Relaxed structures: I4/mmm Mn2Au(110) on I41md NbAs(001)

3 cells of Mn2Au(110) on 5 of NbAs(001), with [1-1-1] along [1-10]; the film is strained by +2.4% and −1.7% in the plane and −0.4% along its normal. The learned potential PET-MAD placed the film on the substrate, for up to three pairs of terminations. DFT then relaxed up to 6 Å on each side of the interface, with the rest of the substrate held and the rest of the film rigid, and the same atoms of each slab alone.

The interface (20 As, 15 Au, 30 Mn and 20 Nb atoms), relaxed in r2SCAN+rVV10:
85
Lattice="3.4535 3.4535 0 -10.3606 6.9071 0 0 0 34.56" pbc="T T F"
As -1.729 1.72 6.678
As -5.183 5.173 6.678
As -1.729 5.173 6.678
As -8.636 8.627 6.678
As -5.183 8.627 6.678
Nb -3.453 3.447 7.602
Nb 0 3.447 7.602
Nb -6.907 6.901 7.602
Nb -3.453 6.901 7.602
Nb -6.907 10.354 7.602
As 0.001 1.72 9.601
As -6.906 5.173 9.601
As -3.453 5.173 9.601
As 0.001 5.173 9.601
As -6.906 8.627 9.601
Nb -1.725 3.448 10.574
Nb 1.728 3.448 10.574
Nb -8.633 6.902 10.574
Nb -5.179 6.902 10.574
Nb -1.725 6.902 10.574
As -0.003 3.448 12.511
As -3.448 3.461 12.515
As -6.903 6.913 12.515
As -3.459 6.903 12.514
As -6.908 10.357 12.524
Nb -1.733 1.718 13.463
Nb 1.723 1.726 13.469
Nb -5.192 5.174 13.46
Nb -1.716 5.194 13.451
Nb -5.173 8.641 13.465
As -1.694 3.484 15.415
As -5.187 6.899 15.434
As 1.666 3.414 15.461
As -8.596 6.949 15.459
As -1.752 6.896 15.456
Nb -0.072 1.688 16.348
Nb -6.932 5.168 16.328
Nb -3.466 5.156 16.301
Nb 0.042 5.242 16.314
Nb -6.861 8.673 16.333
Au -1.16 4.482 18.633
Mn -7.649 7.531 18.646
Mn -1.844 1.829 18.719
Mn 0.888 2.617 18.678
Mn -3.771 3.673 18.689
Au -5.606 5.648 18.662
Mn -2.994 6.473 18.678
Mn -4.968 8.314 18.69
Au -6.848 10.28 18.681
Mn 0.451 1.264 21.012
Mn -1.463 3.149 21.038
Au 1.231 3.932 21.045
Mn -6.077 4.309 21.019
Au -3.392 5.075 21
Mn -0.712 5.84 21.01
Au -8.008 6.225 21.022
Mn -5.315 7.008 21.035
Mn -7.226 8.894 20.997
Mn -1.854 1.833 23.364
Mn 0.823 2.568 23.364
Mn -3.782 3.719 23.364
Au -1.091 4.503 23.364
Au -5.696 5.654 23.364
Mn -3.005 6.438 23.364
Mn -7.61 7.589 23.364
Mn -4.933 8.324 23.364
Au -6.847 10.259 23.364
Mn 0.448 1.258 25.694
Mn -1.48 3.143 25.694
Au 1.211 3.927 25.694
Mn -6.084 4.295 25.694
Au -3.393 5.078 25.694
Mn -0.703 5.862 25.694
Au -7.998 6.23 25.694
Mn -5.308 7.013 25.694
Mn -7.236 8.899 25.694
Mn -1.854 1.833 28.024
Mn 0.823 2.568 28.024
Mn -3.782 3.719 28.024
Au -1.091 4.503 28.024
Au -5.696 5.654 28.024
Mn -3.005 6.438 28.024
Mn -7.61 7.589 28.024
Mn -4.933 8.324 28.024
Au -6.847 10.259 28.024

The strained slab of I4/mmm Mn2Au(110) alone (15 Au and 30 Mn atoms), relaxed in r2SCAN+rVV10:
45
Lattice="3.4535 3.4535 0 -10.3606 6.9071 0 0 0 22.4" pbc="T T F"
Mn -1.859 1.834 6.529
Mn 0.83 2.582 6.529
Mn -3.774 3.733 6.529
Au -1.09 4.51 6.539
Au -5.694 5.661 6.539
Mn -3.01 6.439 6.529
Mn -7.615 7.59 6.529
Mn -4.926 8.338 6.529
Au -6.846 10.266 6.539
Mn 0.444 1.263 8.855
Mn -1.473 3.152 8.855
Au 1.212 3.935 8.877
Mn -6.077 4.303 8.855
Au -3.392 5.086 8.877
Mn -0.707 5.868 8.855
Au -7.997 6.237 8.877
Mn -5.312 7.019 8.855
Mn -7.229 8.908 8.855
Mn -1.853 1.841 11.2
Mn 0.824 2.575 11.2
Mn -3.781 3.726 11.2
Au -1.09 4.51 11.2
Au -5.694 5.661 11.2
Mn -3.004 6.445 11.2
Mn -7.608 7.596 11.2
Mn -4.932 8.331 11.2
Au -6.846 10.266 11.2
Mn 0.45 1.265 13.53
Mn -1.478 3.151 13.53
Au 1.213 3.935 13.53
Mn -6.083 4.302 13.53
Au -3.392 5.086 13.53
Mn -0.701 5.87 13.53
Au -7.997 6.237 13.53
Mn -5.306 7.021 13.53
Mn -7.234 8.907 13.53
Mn -1.853 1.841 15.86
Mn 0.824 2.575 15.86
Mn -3.781 3.726 15.86
Au -1.09 4.51 15.86
Au -5.694 5.661 15.86
Mn -3.004 6.445 15.86
Mn -7.608 7.596 15.86
Mn -4.932 8.331 15.86
Au -6.846 10.266 15.86
